Relaxed surfaces of Bi2PtO4 (P4/ncc)

Miller indices refer to the conventional cell with roughly a = 8.7 Å, c = 6.0 Å. A slab's termination, or an adsorbate's site, needn't be the most stable one. Unless it was free, the lattice is the bulk crystal's, which may come from another functional.

A (001) slab (16 Bi, 32 O and 8 Pt atoms), relaxed in r2SCAN:
56
Lattice="8.7323 0 0 0 8.7323 0 0 0 25.345" pbc="T T F"
Pt 2.183 2.183 7.25
O 2.825 0.232 7.381
O 0.232 1.541 7.381
O 4.134 2.825 7.381
O 1.541 4.134 7.381
Bi 4.743 0.612 8.121
Bi 8.356 3.755 8.121
Bi 3.755 4.743 8.121
Bi 0.612 8.356 8.121
O 5.704 4.699 9.227
O 8.399 5.704 9.227
Pt 6.549 6.549 9.206
O 4.699 7.395 9.227
O 7.395 8.399 9.227
O 1.175 0.392 10.113
O 3.974 1.175 10.113
Pt 2.183 2.183 10.136
O 0.392 3.191 10.113
O 3.191 3.974 10.113
Bi 7.967 0.628 11.154
Bi 5.132 3.738 11.154
Bi 0.628 5.132 11.154
Bi 3.738 7.967 11.154
O 7.504 4.754 12.14
O 4.754 5.594 12.14
O 8.344 7.504 12.14
O 5.594 8.344 12.14
Pt 6.549 6.549 12.198
Pt 2.183 2.183 13.147
O 3.138 0.388 13.205
O 0.388 1.228 13.205
O 3.978 3.138 13.205
O 1.228 3.978 13.205
Bi 4.994 0.765 14.191
Bi 8.104 3.601 14.191
Bi 3.601 4.994 14.191
Bi 0.765 8.104 14.191
O 5.541 4.758 15.232
O 8.34 5.541 15.232
Pt 6.549 6.549 15.209
O 4.758 7.557 15.232
O 7.557 8.34 15.232
O 1.338 0.333 16.118
O 4.033 1.338 16.118
Pt 2.183 2.183 16.139
O 0.333 3.029 16.118
O 3.029 4.033 16.118
Bi 8.121 0.377 17.224
Bi 4.978 3.989 17.224
Bi 0.377 4.978 17.224
Bi 3.989 8.121 17.224
O 7.191 4.599 17.964
O 4.599 5.907 17.964
O 8.5 7.191 17.964
O 5.907 8.5 17.964
Pt 6.549 6.549 18.095

A (100) slab (32 Bi, 64 O and 16 Pt atoms), relaxed in r2SCAN:
112
Lattice="5.926 0 0 0 17.4645 0 0 0 31.9245" pbc="T T F"
O 0.303 13.117 8.072
Pt 0.251 15.163 8.115
Pt 3.214 15.4 8.115
O 3.266 17.446 8.072
O 0.559 4.535 8.31
O 3.522 8.563 8.31
O 3.143 13.447 8.36
O 0.18 17.116 8.36
Bi 1.534 1.336 8.579
Bi 4.497 11.762 8.579
Bi 4.493 3.914 8.725
Bi 1.53 9.185 8.725
O 3.491 5.777 9.088
O 0.528 7.321 9.088
O 5.399 1.755 9.743
O 2.436 11.344 9.743
Bi 1.511 13.378 9.824
Bi 4.474 17.185 9.824
O 2.448 3.238 9.894
Bi 1.494 5.352 9.93
Bi 4.457 7.746 9.93
O 5.411 9.86 9.894
O 2.296 0.668 10.538
O 5.259 12.431 10.538
O 5.185 4.207 10.831
O 2.222 8.891 10.831
Pt 2.477 2.33 11.632
Pt 5.452 2.408 11.627
Pt 2.489 10.691 11.627
Pt 5.44 10.768 11.632
O 5.551 0.563 12.533
O 2.588 12.536 12.533
O 2.544 4.029 12.745
O 5.507 9.07 12.745
Bi 4.509 13.684 12.914
Bi 1.546 16.879 12.914
Bi 4.482 5.112 13.129
Bi 1.519 7.987 13.129
O 2.511 1.262 13.387
O 5.474 11.837 13.387
O 5.464 3.222 13.489
O 2.501 9.876 13.489
O 0.602 14.275 14.038
O 3.565 16.288 14.038
Bi 4.524 0.716 14.416
O 0.585 5.599 14.352
O 3.548 7.499 14.352
Bi 1.561 12.382 14.416
Bi 1.551 3.713 14.602
Bi 4.514 9.386 14.602
O 3.553 13.526 14.851
O 0.59 17.037 14.851
O 3.535 4.775 15.131
O 0.572 8.323 15.131
Pt 0.555 15.262 15.806
Pt 3.518 15.301 15.806
Pt 3.518 6.53 16.119
Pt 0.555 6.568 16.119
O 0.572 13.507 16.794
O 3.535 17.056 16.794
O 0.59 4.794 17.073
O 3.553 8.304 17.073
Bi 1.551 0.653 17.322
Bi 4.514 12.445 17.322
Bi 4.524 3.65 17.509
Bi 1.561 9.449 17.509
O 3.548 14.331 17.573
O 0.585 16.231 17.573
O 3.565 5.543 17.887
O 0.602 7.556 17.887
O 5.464 1.144 18.435
O 2.501 11.955 18.435
O 2.511 3.104 18.537
O 5.474 9.994 18.537
Bi 1.519 13.844 18.796
Bi 4.482 16.719 18.796
Bi 1.546 4.952 19.01
Bi 4.509 8.146 19.01
O 2.544 0.337 19.18
O 5.507 12.761 19.18
O 5.551 3.803 19.392
O 2.588 9.295 19.392
Pt 2.477 2.036 20.292
Pt 5.452 1.958 20.297
Pt 2.489 11.14 20.297
Pt 5.44 11.063 20.292
O 5.185 0.159 21.094
O 2.222 12.94 21.094
O 2.296 3.698 21.386
O 5.259 9.4 21.386
O 2.448 1.128 22.031
O 5.411 11.971 22.031
Bi 4.457 14.085 21.995
Bi 1.494 16.478 21.995
Bi 4.474 4.645 22.101
Bi 1.511 8.453 22.101
O 5.399 2.612 22.182
O 2.436 10.487 22.182
O 0.528 14.509 22.837
O 3.491 16.054 22.837
Bi 4.493 0.452 23.2
Bi 1.53 12.646 23.2
Bi 1.534 3.03 23.346
Bi 4.497 10.068 23.346
O 0.18 4.715 23.565
O 3.143 8.384 23.565
O 3.522 13.268 23.615
O 0.559 17.295 23.615
Pt 3.214 6.43 23.81
Pt 0.251 6.668 23.81
O 3.266 4.385 23.852
O 0.303 8.714 23.852

A (101) slab (24 Bi, 48 O and 12 Pt atoms), relaxed in r2SCAN:
84
Lattice="8.7323 0 0 0 10.5532 0 0 0 28.7668" pbc="T T F"
O 4.829 5.758 7.729
Bi 8.509 7.259 7.746
O 1.542 2.09 7.964
Bi 3.749 7.502 8.017
Bi 3.79 3.122 8.105
Pt 6.75 5.266 8.17
O 4.135 1.058 8.412
O 1.737 6.545 8.354
O 8.489 4.305 8.549
Bi 8.354 2.14 8.747
Pt 2.275 0.404 8.826
O 5.717 3.446 9.066
O 0.382 10.348 9.321
O 5.427 8.078 9.394
O 3.103 9.338 9.705
O 8.258 7.536 9.856
O 3.208 3.455 10.221
Bi 5.04 10.085 10.224
Bi 0.819 4.999 10.339
Pt 6.507 6.745 10.449
O 0.401 2.778 10.681
O 4.817 5.795 10.978
Bi 0.73 9.112 10.961
Pt 2.199 1.981 11.224
Bi 5.191 3.691 11.171
O 7.572 5.265 11.34
O 3.959 1.161 11.758
O 7.543 9.75 11.803
O 1.231 0.525 12.22
O 4.779 9.075 12.209
O 1.212 5.022 12.731
Bi 8 1.186 12.79
Bi 3.646 6.473 12.766
Pt 6.547 8.28 12.782
O 3.917 4.374 13.105
O 8.292 7.391 13.305
Bi 3.673 10.548 13.516
Pt 2.178 3.516 13.631
Bi 8.005 5.286 13.574
O 5.563 6.776 13.706
O 5.58 0.732 14.169
O 0.416 2.683 14.179
O 8.316 0.075 14.588
O 3.152 2.025 14.597
O 3.169 6.534 15.06
Pt 6.554 9.795 15.135
Bi 0.727 8.024 15.193
Bi 5.059 2.762 15.251
O 0.441 5.919 15.462
O 4.815 8.937 15.662
Bi 0.732 1.571 15.977
Pt 2.185 5.031 15.985
Bi 5.086 6.838 16.001
O 7.52 8.289 16.036
O 7.502 2.233 16.547
O 3.953 4.235 16.558
O 4.773 1.596 17.009
O 1.189 3.56 16.964
O 1.16 8.045 17.427
Pt 6.534 0.776 17.543
Bi 3.541 9.62 17.595
Bi 8.002 4.198 17.805
O 3.915 7.516 17.789
O 8.332 10.533 18.086
Pt 2.225 6.565 18.317
Bi 7.913 8.311 18.427
Bi 3.692 3.225 18.543
O 5.525 9.855 18.546
O 0.474 5.775 18.911
O 5.629 3.973 19.062
O 8.351 2.963 19.446
O 3.305 5.233 19.373
O 3.015 9.865 19.701
Pt 6.458 2.353 19.941
Bi 0.378 0.618 20.02
O 0.244 9.005 20.218
O 4.597 1.699 20.354
O 6.995 6.766 20.413
Pt 1.982 8.045 20.597
Bi 4.983 5.809 20.75
Bi 4.942 10.189 20.662
O 7.191 0.667 20.803
Bi 0.223 6.052 21.021
O 3.903 7.552 21.037

A (110) slab (16 Bi, 32 O and 8 Pt atoms), relaxed in r2SCAN:
56
Lattice="5.926 0 0 0 12.3493 0 0 0 26.8093" pbc="T T F"
Bi 1.488 1.465 7.755
Bi 4.438 7.64 7.755
O 3.647 5.879 8.427
O 2.279 12.054 8.427
O 5.51 1.261 8.501
O 0.416 7.435 8.501
Bi 4.468 3.468 9.322
Bi 1.458 9.643 9.322
O 2.316 2.184 9.663
O 3.61 8.358 9.663
O 0.45 4.546 9.771
O 5.476 10.721 9.771
Pt 5.426 0.349 10.316
Pt 0.5 6.524 10.316
Pt 2.45 0.235 10.385
Pt 3.476 6.41 10.385
O 5.296 2.281 10.957
O 3.41 4.482 10.981
O 0.63 8.455 10.957
O 2.516 10.657 10.981
Bi 1.373 3.425 11.338
Bi 4.553 9.6 11.338
O 0.565 5.669 12.182
O 5.361 11.844 12.182
O 2.438 0.699 12.369
O 3.488 6.873 12.369
Bi 4.409 0.985 13.446
Bi 4.409 5.19 13.363
Bi 1.517 7.159 13.446
Bi 1.517 11.365 13.363
O 2.438 5.476 14.44
O 3.488 11.651 14.44
O 0.565 0.505 14.628
O 5.361 6.68 14.628
Bi 1.373 2.75 15.471
Bi 4.553 8.924 15.471
O 3.41 1.693 15.829
O 2.516 7.867 15.829
O 5.296 3.894 15.852
O 0.63 10.069 15.852
Pt 2.45 5.94 16.425
Pt 3.476 12.114 16.425
Pt 5.426 5.826 16.494
Pt 0.5 12 16.494
O 0.45 1.629 17.039
O 5.476 7.803 17.039
O 2.316 3.991 17.146
O 3.61 10.166 17.146
Bi 4.468 2.707 17.488
Bi 1.458 8.881 17.488
O 5.51 4.914 18.309
O 0.416 11.089 18.309
O 3.647 0.295 18.382
O 2.279 6.47 18.382
Bi 1.488 4.709 19.054
Bi 4.438 10.884 19.054
